Relaxed structures from a DFT study of an adlayer of CN on Si-terminated NiSi2(111)

They can include metastable forms and reference structures, such as a clean host or a free molecule. Learned potentials proposed many of the starting structures, and made any amorphous part.

A slab (C13N13Ni36Si72), relaxed in rev-vdW-DF2 with the first 54 atoms held:
134
Lattice="11.5344 0 0 -5.7672 9.9891 0 0 0 27.5" pbc="T T F"
Si 0 2.22 6
Si 3.845 2.22 6
Si 7.69 2.22 6
Si -1.922 5.55 6
Si 1.922 5.55 6
Si 5.767 5.55 6
Si -3.845 8.879 6
Si 0 8.879 6
Si 3.845 8.879 6
Ni 1.922 1.11 6.785
Ni 5.767 1.11 6.785
Ni 9.612 1.11 6.785
Ni 0 4.44 6.785
Ni 3.845 4.44 6.785
Ni 7.69 4.44 6.785
Ni -1.922 7.769 6.785
Ni 1.922 7.769 6.785
Ni 5.767 7.769 6.785
Si 0 0 7.57
Si 3.845 0 7.57
Si 7.69 0 7.57
Si -1.922 3.33 7.57
Si 1.922 3.33 7.57
Si 5.767 3.33 7.57
Si -3.845 6.659 7.57
Si 0 6.659 7.57
Si 3.845 6.659 7.57
Si 1.922 1.11 9.139
Si 5.767 1.11 9.139
Si 9.612 1.11 9.139
Si 0 4.44 9.139
Si 3.845 4.44 9.139
Si 7.69 4.44 9.139
Si -1.922 7.769 9.139
Si 1.922 7.769 9.139
Si 5.767 7.769 9.139
Ni 0 0 9.924
Ni 3.845 0 9.924
Ni 7.69 0 9.924
Ni -1.922 3.33 9.924
Ni 1.922 3.33 9.924
Ni 5.767 3.33 9.924
Ni -3.845 6.659 9.924
Ni 0 6.659 9.924
Ni 3.845 6.659 9.924
Si 0 2.22 10.709
Si 3.845 2.22 10.709
Si 7.69 2.22 10.709
Si -1.922 5.55 10.709
Si 1.922 5.55 10.709
Si 5.767 5.55 10.709
Si -3.845 8.879 10.709
Si 0 8.879 10.709
Si 3.845 8.879 10.709
Si 0.03 0.002 12.261
Si 3.86 0.016 12.269
Si 7.694 0.013 12.295
Si 1.926 3.305 12.27
Si 5.815 3.335 12.293
Si 9.607 3.276 12.269
Si -3.793 6.631 12.28
Si 0.002 6.609 12.296
Si 3.899 6.666 12.292
Ni -0.006 2.191 13.045
Ni 3.864 2.245 13.013
Ni 1.97 5.527 13.015
Ni -3.801 8.884 13.008
Ni -0.024 8.851 13.031
Ni 7.701 2.196 13.147
Ni -1.895 5.464 13.085
Ni 5.82 5.563 13.075
Ni 3.873 8.927 13.058
Si 1.946 7.773 13.679
Si -1.936 7.695 13.833
Si 5.803 7.801 13.841
Si 1.954 1.115 13.883
Si 5.743 1.102 13.878
Si 0.06 4.37 13.908
Si 3.92 4.432 13.896
Si 7.719 4.394 14.042
Si 9.631 1.146 14.084
Si 0.034 2.135 15.439
Si 3.912 2.263 15.401
Si 2.047 5.562 15.354
Si -0.046 8.749 15.402
Si -3.796 8.776 15.368
Si -1.843 5.29 15.513
Si 5.929 5.56 15.462
Si 3.878 8.932 15.464
Si 7.661 2.169 15.596
Ni 1.929 7.772 15.892
Ni 5.724 0.903 16.144
Ni 2.095 0.974 16.114
Ni -1.907 7.524 16.079
Ni 5.75 7.773 16.091
Ni 0.308 4.418 16.211
Ni 3.959 4.501 16.206
Ni 9.607 1.031 16.498
Ni 7.7 4.381 16.47
Si 0.1 6.668 16.828
Si 3.799 6.711 16.779
Si -1.93 9.658 16.91
Si 1.913 9.82 16.949
Si 2.256 3.823 17.516
Si -3.295 6.4 17.575
C 5.463 1.719 17.717
Si 5.692 4.236 17.747
C 1.112 1.147 17.826
N 1.884 2.097 17.816
C -0.404 3.975 17.767
C 6.803 7.644 17.783
Si 8.832 2.852 17.896
N 6.127 8.605 18.077
Si 11.041 0.227 18.164
N 5.341 2.629 18.473
C 3.612 7.278 18.511
N -1.163 3.514 18.557
C 0.282 6.772 18.639
N -2.093 9.632 18.637
C 1.495 9.72 18.73
C 2.35 4.344 19.273
C 5.739 5.282 19.256
C -2.754 6.134 19.309
C 8.001 2.635 19.52
N 3.585 7.898 19.501
N 0.415 6.81 19.798
C -2.405 9.629 19.788
N 1.086 9.729 19.824
C 10.767 0.497 19.95
N 5.843 5.961 20.198
N 2.59 4.557 20.394
N -2.414 5.881 20.395
N 7.527 2.708 20.582
N 10.577 0.854 21.042

A slab (C13N13Ni36Si72), relaxed in rev-vdW-DF2 with the first 54 atoms held:
134
Lattice="11.5344 0 0 -5.7672 9.9891 0 0 0 27.5" pbc="T T F"
Si 0 2.22 6
Si 3.845 2.22 6
Si 7.69 2.22 6
Si -1.922 5.55 6
Si 1.922 5.55 6
Si 5.767 5.55 6
Si -3.845 8.879 6
Si 0 8.879 6
Si 3.845 8.879 6
Ni 1.922 1.11 6.785
Ni 5.767 1.11 6.785
Ni 9.612 1.11 6.785
Ni 0 4.44 6.785
Ni 3.845 4.44 6.785
Ni 7.69 4.44 6.785
Ni -1.922 7.769 6.785
Ni 1.922 7.769 6.785
Ni 5.767 7.769 6.785
Si 0 0 7.57
Si 3.845 0 7.57
Si 7.69 0 7.57
Si -1.922 3.33 7.57
Si 1.922 3.33 7.57
Si 5.767 3.33 7.57
Si -3.845 6.659 7.57
Si 0 6.659 7.57
Si 3.845 6.659 7.57
Si 1.922 1.11 9.139
Si 5.767 1.11 9.139
Si 9.612 1.11 9.139
Si 0 4.44 9.139
Si 3.845 4.44 9.139
Si 7.69 4.44 9.139
Si -1.922 7.769 9.139
Si 1.922 7.769 9.139
Si 5.767 7.769 9.139
Ni 0 0 9.924
Ni 3.845 0 9.924
Ni 7.69 0 9.924
Ni -1.922 3.33 9.924
Ni 1.922 3.33 9.924
Ni 5.767 3.33 9.924
Ni -3.845 6.659 9.924
Ni 0 6.659 9.924
Ni 3.845 6.659 9.924
Si 0 2.22 10.709
Si 3.845 2.22 10.709
Si 7.69 2.22 10.709
Si -1.922 5.55 10.709
Si 1.922 5.55 10.709
Si 5.767 5.55 10.709
Si -3.845 8.879 10.709
Si 0 8.879 10.709
Si 3.845 8.879 10.709
Si 3.86 0.025 12.27
Si 7.689 0.017 12.306
Si 1.939 3.315 12.273
Si 5.816 3.345 12.3
Si 9.615 3.292 12.266
Si 0.008 6.637 12.287
Si -3.814 6.651 12.262
Si 3.868 6.668 12.302
Si -5.753 9.967 12.275
Ni 0.001 2.182 13.006
Ni 3.876 2.257 13.033
Ni -1.913 5.512 13.015
Ni 1.947 5.536 13.045
Ni -3.791 8.875 13.035
Ni -0.024 8.873 13.021
Ni 5.808 5.576 13.055
Ni 3.836 8.911 13.103
Ni 7.716 2.219 13.152
Si 1.906 7.767 13.843
Si 1.968 1.115 13.878
Si 5.761 1.105 13.904
Si 0.025 4.368 13.87
Si 3.903 4.458 13.921
Si -1.915 7.694 13.906
Si 5.795 7.802 13.856
Si 7.727 4.441 14
Si 9.643 1.137 14.06
Si 0.076 2.08 15.384
Si 3.963 2.276 15.433
Si -1.812 5.402 15.368
Si 1.962 5.541 15.413
Si 5.926 5.595 15.425
Si -3.779 8.771 15.411
Si -0.038 8.769 15.371
Si 3.803 8.898 15.508
Si 7.705 2.211 15.607
Ni 2.125 0.975 16.111
Ni 0.233 4.265 16.119
Ni 1.816 7.718 16.111
Ni 5.72 7.793 16.108
Ni 5.784 0.911 16.182
Ni 4.014 4.527 16.215
Ni -1.836 7.57 16.203
Ni 7.751 4.483 16.383
Ni 9.693 1.075 16.453
Si 3.764 6.706 16.865
Si -1.899 9.719 16.947
Si 1.967 9.866 17
Si 2.235 3.831 17.378
Si 9.226 3.122 17.598
Si -3.305 6.439 17.589
Si 0.08 7.087 17.551
C 5.616 1.759 17.746
Si 5.789 4.287 17.734
C -0.299 5.253 17.709
C 1.145 1.159 17.831
N 1.862 2.147 17.814
C 6.794 7.678 17.788
N -0.887 4.194 17.924
N 6.107 8.63 18.085
Si 11.065 0.27 18.167
N 5.572 2.678 18.5
C 3.662 7.278 18.604
N -2.098 9.793 18.674
C 7.615 0.044 18.817
C 2.08 4.55 19.07
N 0.13 7.582 19.192
C 8.602 3.024 19.322
C 5.808 5.314 19.26
C -2.766 6.259 19.338
N 3.623 7.868 19.612
C -2.396 9.881 19.824
N 7.469 0.244 19.957
C 10.839 0.545 19.958
N 2.019 4.974 20.156
N 5.87 5.933 20.247
N 8.14 3.099 20.39
N -2.35 6.154 20.422
C 0.221 7.754 20.37
N 10.758 0.903 21.064

A slab (C13N13Ni36Si72), relaxed in rev-vdW-DF2 with the first 54 atoms held:
134
Lattice="11.5344 0 0 -5.7672 9.9891 0 0 0 27.5" pbc="T T F"
Si 0 2.22 6
Si 3.845 2.22 6
Si 7.69 2.22 6
Si -1.922 5.55 6
Si 1.922 5.55 6
Si 5.767 5.55 6
Si -3.845 8.879 6
Si 0 8.879 6
Si 3.845 8.879 6
Ni 1.922 1.11 6.785
Ni 5.767 1.11 6.785
Ni 9.612 1.11 6.785
Ni 0 4.44 6.785
Ni 3.845 4.44 6.785
Ni 7.69 4.44 6.785
Ni -1.922 7.769 6.785
Ni 1.922 7.769 6.785
Ni 5.767 7.769 6.785
Si 0 0 7.57
Si 3.845 0 7.57
Si 7.69 0 7.57
Si -1.922 3.33 7.57
Si 1.922 3.33 7.57
Si 5.767 3.33 7.57
Si -3.845 6.659 7.57
Si 0 6.659 7.57
Si 3.845 6.659 7.57
Si 1.922 1.11 9.139
Si 5.767 1.11 9.139
Si 9.612 1.11 9.139
Si 0 4.44 9.139
Si 3.845 4.44 9.139
Si 7.69 4.44 9.139
Si -1.922 7.769 9.139
Si 1.922 7.769 9.139
Si 5.767 7.769 9.139
Ni 0 0 9.924
Ni 3.845 0 9.924
Ni 7.69 0 9.924
Ni -1.922 3.33 9.924
Ni 1.922 3.33 9.924
Ni 5.767 3.33 9.924
Ni -3.845 6.659 9.924
Ni 0 6.659 9.924
Ni 3.845 6.659 9.924
Si 0 2.22 10.709
Si 3.845 2.22 10.709
Si 7.69 2.22 10.709
Si -1.922 5.55 10.709
Si 1.922 5.55 10.709
Si 5.767 5.55 10.709
Si -3.845 8.879 10.709
Si 0 8.879 10.709
Si 3.845 8.879 10.709
Si 3.858 0.013 12.269
Si 7.694 0.006 12.289
Si 1.914 3.287 12.28
Si 5.802 3.335 12.3
Si 9.613 3.264 12.275
Si 0.006 6.604 12.291
Si -3.771 6.658 12.264
Si 3.9 6.663 12.286
Si -5.74 9.984 12.26
Ni 1.967 5.514 13.022
Ni 5.862 5.589 13.02
Ni -0.023 8.839 13.03
Ni -3.798 8.91 13.035
Ni 3.867 8.914 13.046
Ni -0.007 2.162 13.084
Ni 3.833 2.222 13.053
Ni 7.692 2.197 13.129
Ni -1.893 5.46 13.059
Si 1.945 7.763 13.673
Si 3.951 4.46 13.796
Si -1.942 7.687 13.828
Si 5.81 7.812 13.834
Si 5.753 1.077 13.852
Si 0.041 4.363 13.865
Si 1.933 1.116 13.981
Si 7.733 4.398 14.015
Si 9.604 1.128 14.066
Si 3.965 2.299 15.421
Si 2.059 5.535 15.374
Si 6.009 5.634 15.391
Si -0.061 8.751 15.404
Si -3.803 8.863 15.406
Si 3.84 8.917 15.439
Si -0.02 2.1 15.514
Si -1.856 5.317 15.483
Si 7.64 2.193 15.575
Ni 1.903 7.747 15.887
Ni 4.098 4.575 16.036
Ni 5.709 0.924 16.123
Ni 0.245 4.393 16.129
Ni -1.933 7.554 16.066
Ni 5.746 7.825 16.082
Ni 2.079 1.163 16.273
Ni 7.702 4.41 16.448
Ni 9.536 1.014 16.473
Si 3.804 6.705 16.741
Si 0.074 6.643 16.816
Si 2.269 3.503 16.892
Si -1.917 9.697 16.912
Si 1.858 9.805 16.928
Si -3.322 6.427 17.562
C 5.47 1.746 17.701
C -0.403 3.955 17.736
Si 5.686 4.289 17.722
C 6.748 7.64 17.815
Si 8.817 2.869 17.862
N 5.978 8.538 18.079
Si 10.795 0.13 18.187
C 0.918 0.985 18.193
N 1.985 1.457 18.39
N 5.34 2.673 18.432
N -1.17 3.508 18.524
C 3.541 7.173 18.487
C 0.273 6.688 18.626
N -1.924 9.482 18.628
C 2.425 3.964 18.666
C 1.485 9.686 18.716
C 5.74 5.297 19.258
C -2.778 6.12 19.288
C 7.98 2.641 19.481
N 3.43 7.638 19.553
N 2.592 4.343 19.757
N 0.427 6.68 19.783
C -2.059 9.324 19.803
N 1.147 9.675 19.833
C 10.401 0.289 19.965
N 5.849 5.962 20.21
N -2.427 5.814 20.357
N 7.5 2.698 20.541
N 10.186 0.582 21.072

A slab (C15N15Ni36Si72), relaxed in rev-vdW-DF2 with the first 54 atoms held:
138
Lattice="11.5344 0 0 -5.7672 9.9891 0 0 0 27.5" pbc="T T F"
Si 0 2.22 6
Si 3.845 2.22 6
Si 7.69 2.22 6
Si -1.922 5.55 6
Si 1.922 5.55 6
Si 5.767 5.55 6
Si -3.845 8.879 6
Si 0 8.879 6
Si 3.845 8.879 6
Ni 1.922 1.11 6.785
Ni 5.767 1.11 6.785
Ni 9.612 1.11 6.785
Ni 0 4.44 6.785
Ni 3.845 4.44 6.785
Ni 7.69 4.44 6.785
Ni -1.922 7.769 6.785
Ni 1.922 7.769 6.785
Ni 5.767 7.769 6.785
Si 0 0 7.57
Si 3.845 0 7.57
Si 7.69 0 7.57
Si -1.922 3.33 7.57
Si 1.922 3.33 7.57
Si 5.767 3.33 7.57
Si -3.845 6.659 7.57
Si 0 6.659 7.57
Si 3.845 6.659 7.57
Si 1.922 1.11 9.139
Si 5.767 1.11 9.139
Si 9.612 1.11 9.139
Si 0 4.44 9.139
Si 3.845 4.44 9.139
Si 7.69 4.44 9.139
Si -1.922 7.769 9.139
Si 1.922 7.769 9.139
Si 5.767 7.769 9.139
Ni 0 0 9.924
Ni 3.845 0 9.924
Ni 7.69 0 9.924
Ni -1.922 3.33 9.924
Ni 1.922 3.33 9.924
Ni 5.767 3.33 9.924
Ni -3.845 6.659 9.924
Ni 0 6.659 9.924
Ni 3.845 6.659 9.924
Si 0 2.22 10.709
Si 3.845 2.22 10.709
Si 7.69 2.22 10.709
Si -1.922 5.55 10.709
Si 1.922 5.55 10.709
Si 5.767 5.55 10.709
Si -3.845 8.879 10.709
Si 0 8.879 10.709
Si 3.845 8.879 10.709
Si 0.017 0.022 12.28
Si 7.691 0 12.271
Si -1.892 3.329 12.301
Si 1.948 3.291 12.303
Si 5.792 3.319 12.3
Si 0.012 6.604 12.285
Si -3.813 6.666 12.279
Si 3.861 6.663 12.271
Si -1.89 9.983 12.276
Ni 7.728 2.208 13.047
Ni 1.974 5.516 13.009
Ni 5.78 5.562 13.004
Ni 0.011 8.822 12.989
Ni -3.821 8.904 12.998
Ni 3.841 8.914 13.034
Ni 0.014 2.21 13.137
Ni 3.884 2.199 13.095
Ni -1.932 5.547 13.102
Si 5.789 7.781 13.82
Si 5.81 1.036 13.906
Si 3.895 4.421 13.924
Si 7.667 4.426 13.915
Si 0.041 4.465 13.923
Si 1.93 7.74 13.852
Si -1.915 7.774 13.939
Si 2.018 1.076 13.998
Si 9.628 1.125 14.057
Si 3.946 8.886 15.34
Si 2.029 5.495 15.418
Si 5.78 5.514 15.375
Si -3.799 8.823 15.358
Si 0.053 8.809 15.359
Si 0.173 2.069 15.487
Si 7.702 2.121 15.46
Si -1.95 5.532 15.538
Si 3.955 2.13 15.571
Ni 2.097 7.677 16.07
Ni 5.927 7.678 16.058
Ni 5.896 0.966 16.193
Ni 7.692 4.322 16.224
Ni 3.934 4.42 16.219
Ni 0.157 4.484 16.18
Ni -1.835 7.79 16.211
Ni 2.031 0.879 16.357
Ni 9.563 0.922 16.467
C -0.619 2.854 17.096
C 3.156 2.797 17.288
Si 4.066 7.38 17.305
Si 9.141 3.085 17.388
Si -0.354 6.394 17.372
C -2.683 9.478 17.425
Si 7.615 0.395 17.642
Si 1.536 3.64 17.806
C 1.591 8.516 17.755
C 7.204 5.295 17.87
C 4.055 5.592 17.863
N 0.921 7.509 17.932
N -2.877 8.274 17.912
C 4.718 9.892 17.929
Si 4.562 0.653 17.987
Si 7.178 7.253 17.962
Si 0.619 0.848 18.204
N 0.192 2.53 18.225
N 6.616 4.274 18.246
N 4.088 2.371 18.342
N 4.523 8.743 18.372
C -1.267 6.102 18.945
N 4.33 5.118 18.982
Si 5.127 3.589 19.082
C 8.98 3.144 19.21
C 1.646 4.609 19.37
C 7.847 0.529 19.475
C -0.785 9.815 19.575
C 6.638 7.36 19.72
C 1.417 0.56 19.836
N -2.067 6.027 19.79
N 1.564 5.268 20.328
N 9 3.227 20.372
N -0.615 9.074 20.458
N 8.151 0.339 20.585
C 5.637 3.039 20.72
N 2.071 0.547 20.801
N 6.203 7.262 20.797
N 5.895 2.691 21.8

A slab (C15N15Ni36Si72), relaxed in rev-vdW-DF2 with the first 54 atoms held:
138
Lattice="11.5344 0 0 -5.7672 9.9891 0 0 0 27.5" pbc="T T F"
Si 0 2.22 6
Si 3.845 2.22 6
Si 7.69 2.22 6
Si -1.922 5.55 6
Si 1.922 5.55 6
Si 5.767 5.55 6
Si -3.845 8.879 6
Si 0 8.879 6
Si 3.845 8.879 6
Ni 1.922 1.11 6.785
Ni 5.767 1.11 6.785
Ni 9.612 1.11 6.785
Ni 0 4.44 6.785
Ni 3.845 4.44 6.785
Ni 7.69 4.44 6.785
Ni -1.922 7.769 6.785
Ni 1.922 7.769 6.785
Ni 5.767 7.769 6.785
Si 0 0 7.57
Si 3.845 0 7.57
Si 7.69 0 7.57
Si -1.922 3.33 7.57
Si 1.922 3.33 7.57
Si 5.767 3.33 7.57
Si -3.845 6.659 7.57
Si 0 6.659 7.57
Si 3.845 6.659 7.57
Si 1.922 1.11 9.139
Si 5.767 1.11 9.139
Si 9.612 1.11 9.139
Si 0 4.44 9.139
Si 3.845 4.44 9.139
Si 7.69 4.44 9.139
Si -1.922 7.769 9.139
Si 1.922 7.769 9.139
Si 5.767 7.769 9.139
Ni 0 0 9.924
Ni 3.845 0 9.924
Ni 7.69 0 9.924
Ni -1.922 3.33 9.924
Ni 1.922 3.33 9.924
Ni 5.767 3.33 9.924
Ni -3.845 6.659 9.924
Ni 0 6.659 9.924
Ni 3.845 6.659 9.924
Si 0 2.22 10.709
Si 3.845 2.22 10.709
Si 7.69 2.22 10.709
Si -1.922 5.55 10.709
Si 1.922 5.55 10.709
Si 5.767 5.55 10.709
Si -3.845 8.879 10.709
Si 0 8.879 10.709
Si 3.845 8.879 10.709
Si -1.843 3.325 12.29
Si 1.988 3.329 12.308
Si 5.823 3.325 12.295
Si -3.829 6.634 12.265
Si 0.03 6.622 12.28
Si 3.849 6.633 12.288
Si -1.925 9.952 12.269
Si 1.931 9.969 12.274
Si 5.763 9.97 12.28
Ni 3.925 2.176 13.04
Ni -1.896 5.554 13.041
Ni 5.777 5.56 13.046
Ni -3.876 8.841 13.01
Ni -0.009 8.837 12.994
Ni 3.83 8.847 13.038
Ni 0.084 2.212 13.079
Ni 7.786 2.213 13.066
Ni 1.934 5.542 13.093
Si 7.706 4.46 13.832
Si 2.029 1.047 13.919
Si 9.727 1.05 13.932
Si 5.861 1.062 13.876
Si 0.013 4.449 13.94
Si 3.882 4.419 13.891
Si -1.951 7.743 13.901
Si 1.906 7.738 13.942
Si 5.753 7.735 13.991
Si -0.001 8.839 15.294
Si 0.17 2.048 15.449
Si 7.845 2 15.406
Si 4.007 2.117 15.426
Si -3.839 8.803 15.357
Si 3.86 8.774 15.381
Si -1.897 5.489 15.454
Si 5.818 5.545 15.505
Si 1.94 5.518 15.67
Ni 7.721 4.218 16.037
Ni 3.898 4.345 16.148
Ni 2.139 0.89 16.25
Ni 5.977 0.897 16.216
Ni 0.073 4.341 16.197
Ni -1.86 7.803 16.171
Ni 9.794 0.866 16.286
Ni 2.003 7.741 16.273
Ni 5.886 7.813 16.322
C 3.021 2.613 17.156
C 6.853 2.602 17.168
C -0.717 2.695 17.151
Si -0.033 6.945 17.207
Si 9.089 3.172 17.443
C -2.546 9.487 17.415
C 1.178 9.485 17.46
C 5.059 9.575 17.493
Si 5.262 3.385 17.665
Si 1.488 3.497 17.817
C 4.361 5.445 17.77
Si 3.544 7.185 17.906
N 0.883 8.313 17.92
Si 4.595 0.636 18.028
N -2.747 8.321 17.975
N 4.836 8.377 17.972
Si 8.372 0.586 18.086
Si 0.736 0.707 18.056
Si -4.235 7.39 18.116
N 7.791 2.23 18.222
N 0.159 2.338 18.234
N 3.984 2.262 18.193
C 8.559 4.776 18.219
N 8.044 5.809 18.409
N 5.148 4.886 18.602
C -0.326 5.991 18.764
C 2.055 4.122 19.448
C 2.845 7.271 19.61
C 5.365 0.293 19.662
C 1.604 0.439 19.66
C 9.198 0.362 19.713
N -0.666 5.324 19.661
C 6.633 7.547 19.828
N 2.497 4.296 20.51
N 5.999 0.174 20.633
N 2.324 0.421 20.576
N 9.9 0.41 20.642
N 2.349 7.377 20.659
N 6.169 7.509 20.896

A slab (C15N15Ni36Si72), relaxed in rev-vdW-DF2 with the first 54 atoms held:
138
Lattice="11.5344 0 0 -5.7672 9.9891 0 0 0 27.5" pbc="T T F"
Si 0 2.22 6
Si 3.845 2.22 6
Si 7.69 2.22 6
Si -1.922 5.55 6
Si 1.922 5.55 6
Si 5.767 5.55 6
Si -3.845 8.879 6
Si 0 8.879 6
Si 3.845 8.879 6
Ni 1.922 1.11 6.785
Ni 5.767 1.11 6.785
Ni 9.612 1.11 6.785
Ni 0 4.44 6.785
Ni 3.845 4.44 6.785
Ni 7.69 4.44 6.785
Ni -1.922 7.769 6.785
Ni 1.922 7.769 6.785
Ni 5.767 7.769 6.785
Si 0 0 7.57
Si 3.845 0 7.57
Si 7.69 0 7.57
Si -1.922 3.33 7.57
Si 1.922 3.33 7.57
Si 5.767 3.33 7.57
Si -3.845 6.659 7.57
Si 0 6.659 7.57
Si 3.845 6.659 7.57
Si 1.922 1.11 9.139
Si 5.767 1.11 9.139
Si 9.612 1.11 9.139
Si 0 4.44 9.139
Si 3.845 4.44 9.139
Si 7.69 4.44 9.139
Si -1.922 7.769 9.139
Si 1.922 7.769 9.139
Si 5.767 7.769 9.139
Ni 0 0 9.924
Ni 3.845 0 9.924
Ni 7.69 0 9.924
Ni -1.922 3.33 9.924
Ni 1.922 3.33 9.924
Ni 5.767 3.33 9.924
Ni -3.845 6.659 9.924
Ni 0 6.659 9.924
Ni 3.845 6.659 9.924
Si 0 2.22 10.709
Si 3.845 2.22 10.709
Si 7.69 2.22 10.709
Si -1.922 5.55 10.709
Si 1.922 5.55 10.709
Si 5.767 5.55 10.709
Si -3.845 8.879 10.709
Si 0 8.879 10.709
Si 3.845 8.879 10.709
Si 0.021 0.019 12.293
Si 7.688 0.012 12.271
Si -1.889 3.317 12.306
Si 1.932 3.292 12.308
Si 5.78 3.29 12.279
Si -3.809 6.645 12.276
Si 0.018 6.656 12.293
Si 3.852 6.668 12.258
Si -1.903 9.975 12.264
Ni 1.954 5.54 12.998
Ni 5.764 5.531 12.961
Ni -3.823 8.871 13.007
Ni 3.839 8.913 13.037
Ni 3.863 2.177 13.09
Ni 7.71 2.205 13.075
Ni -1.894 5.547 13.071
Ni 0.007 8.892 13.067
Ni 0.009 2.207 13.172
Si 5.777 7.746 13.795
Si 3.862 4.403 13.883
Si 7.697 4.436 13.874
Si -1.903 7.766 13.949
Si 1.927 7.761 13.881
Si 1.995 1.033 14.019
Si 0.056 4.471 13.955
Si 5.769 1.107 14.06
Si 9.603 1.117 14.069
Si 5.827 5.495 15.264
Si 3.939 8.875 15.342
Si 2.044 5.548 15.376
Si -3.818 8.771 15.38
Si 0.146 2.031 15.512
Si 3.875 2.146 15.549
Si 7.679 2.151 15.473
Si -1.876 5.517 15.497
Si 0.045 8.932 15.479
Ni 5.886 7.63 16.026
Ni 3.933 4.424 16.114
Ni 7.756 4.368 16.148
Ni 2.082 7.715 16.107
Ni 0.244 4.478 16.235
Ni -1.823 7.737 16.214
Ni 1.956 0.845 16.401
Ni 9.503 0.897 16.473
Ni 5.858 1.197 16.51
C -0.597 2.887 17.116
Si 9.143 3.089 17.319
Si 4.057 7.399 17.325
C -2.709 9.244 17.308
Si -0.33 6.377 17.402
C 2.664 2.221 17.66
C 4.105 5.599 17.707
Si 7.633 0.415 17.781
C 7.22 5.353 17.81
C 1.577 8.539 17.773
N -2.956 8.084 17.893
C 4.653 9.89 17.925
Si 4.441 0.317 17.996
Si 1.429 3.641 18.003
N 6.759 4.238 17.965
Si 7.052 7.22 17.963
N 0.918 7.517 17.958
Si 0.539 0.861 18.246
N 4.297 4.474 18.15
N 0.073 2.537 18.334
Si 5.276 2.975 18.339
N 3.706 1.907 18.42
N 4.52 8.739 18.4
C -1.219 6.052 18.982
C 8.913 3.134 19.134
C 1.766 4.671 19.487
C 7.911 0.45 19.607
C -0.832 9.511 19.574
C 6.459 7.175 19.704
C 1.287 0.367 19.847
N -1.951 5.958 19.884
C 5.699 2.823 20.115
N 8.893 3.172 20.299
N 1.995 5.471 20.304
N -0.548 8.906 20.528
N 8.229 0.2 20.7
N 5.951 6.926 20.724
N 1.887 0.101 20.81
N 5.826 2.718 21.268

A slab (C16N16Ni36Si72), relaxed in rev-vdW-DF2 with the first 54 atoms held:
140
Lattice="11.5344 0 0 -5.7672 9.9891 0 0 0 27.5" pbc="T T F"
Si 0 2.22 6
Si 3.845 2.22 6
Si 7.69 2.22 6
Si -1.922 5.55 6
Si 1.922 5.55 6
Si 5.767 5.55 6
Si -3.845 8.879 6
Si 0 8.879 6
Si 3.845 8.879 6
Ni 1.922 1.11 6.785
Ni 5.767 1.11 6.785
Ni 9.612 1.11 6.785
Ni 0 4.44 6.785
Ni 3.845 4.44 6.785
Ni 7.69 4.44 6.785
Ni -1.922 7.769 6.785
Ni 1.922 7.769 6.785
Ni 5.767 7.769 6.785
Si 0 0 7.57
Si 3.845 0 7.57
Si 7.69 0 7.57
Si -1.922 3.33 7.57
Si 1.922 3.33 7.57
Si 5.767 3.33 7.57
Si -3.845 6.659 7.57
Si 0 6.659 7.57
Si 3.845 6.659 7.57
Si 1.922 1.11 9.139
Si 5.767 1.11 9.139
Si 9.612 1.11 9.139
Si 0 4.44 9.139
Si 3.845 4.44 9.139
Si 7.69 4.44 9.139
Si -1.922 7.769 9.139
Si 1.922 7.769 9.139
Si 5.767 7.769 9.139
Ni 0 0 9.924
Ni 3.845 0 9.924
Ni 7.69 0 9.924
Ni -1.922 3.33 9.924
Ni 1.922 3.33 9.924
Ni 5.767 3.33 9.924
Ni -3.845 6.659 9.924
Ni 0 6.659 9.924
Ni 3.845 6.659 9.924
Si 0 2.22 10.709
Si 3.845 2.22 10.709
Si 7.69 2.22 10.709
Si -1.922 5.55 10.709
Si 1.922 5.55 10.709
Si 5.767 5.55 10.709
Si -3.845 8.879 10.709
Si 0 8.879 10.709
Si 3.845 8.879 10.709
Si -1.901 3.306 12.291
Si 5.806 3.315 12.262
Si 1.97 3.363 12.302
Si 0.035 6.625 12.312
Si 7.693 6.642 12.279
Si 3.845 6.66 12.302
Si -1.895 9.946 12.264
Si 1.959 9.946 12.314
Si -5.754 9.984 12.315
Ni 3.908 2.184 13.001
Ni 0.055 2.256 13.007
Ni -1.928 5.517 13.032
Ni 5.784 5.527 12.99
Ni 0.025 8.828 13.027
Ni -3.824 8.855 13.014
Ni 3.876 8.86 13.019
Ni 7.71 2.209 13.066
Ni 1.934 5.567 13.149
Si 1.961 1.095 13.812
Si 5.818 1.055 13.879
Si 9.681 1.067 13.879
Si 3.886 4.439 13.851
Si 7.664 4.452 13.915
Si -1.931 7.713 13.862
Si 5.775 7.751 13.904
Si -0.005 4.485 13.992
Si 2.056 7.781 14.154
Si 3.955 2.155 15.336
Si 0.021 8.818 15.327
Si 0.092 2.257 15.373
Si 5.695 5.539 15.391
Si -3.777 8.896 15.413
Si 7.591 2.186 15.472
Si -1.996 5.473 15.49
Si 1.933 5.589 15.793
Ni 2.014 1.128 16.064
Ni 9.659 1.445 16.085
Ni 3.863 4.286 16.103
Ni -1.842 7.706 16.136
Ni 5.921 7.731 16.114
Ni 5.802 0.873 16.249
Ni 7.539 4.359 16.194
Si 4.071 9.205 16.207
Ni -0.032 4.434 16.284
Ni 2.271 7.782 16.56
C 2.923 2.71 17.132
Si 3.808 0.502 17.333
C 6.777 2.681 17.3
Si 0.035 6.955 17.271
C -0.954 2.842 17.357
C 5.545 9.098 17.467
C 1.074 9.561 17.472
Si 8.356 0.654 17.848
Si 1.332 3.467 17.807
C -2.455 8.632 17.754
Si 0.77 0.647 17.922
C 4.511 4.653 17.884
C 8.05 4.84 18.012
N 0.86 8.406 17.986
N 3.768 2.098 18.148
N 0.071 2.237 18.19
N 5.491 7.899 18.223
N 7.771 2.237 18.256
Si 3.768 7.267 18.346
Si 5.254 2.986 18.36
Si 9.136 3.345 18.5
N 4.348 5.641 18.576
N 7.489 5.732 18.626
N -3.265 8.246 18.601
C -0.552 6.276 18.887
Si 6.947 7.284 19.095
C 9.364 0.266 19.356
C 1.746 4.207 19.441
C 1.589 0.513 19.581
N -1.201 5.998 19.817
N 5.686 2.946 20.016
C 2.953 7.561 19.97
N 10.157 0.104 20.195
C 9.589 3.279 20.267
N 2.093 4.548 20.499
N 2.121 0.563 20.617
C 6.596 7.258 20.867
N 2.261 7.718 20.893
C 5.919 3.003 21.181
N -1.722 3.201 21.406
N 6.296 7.196 21.989
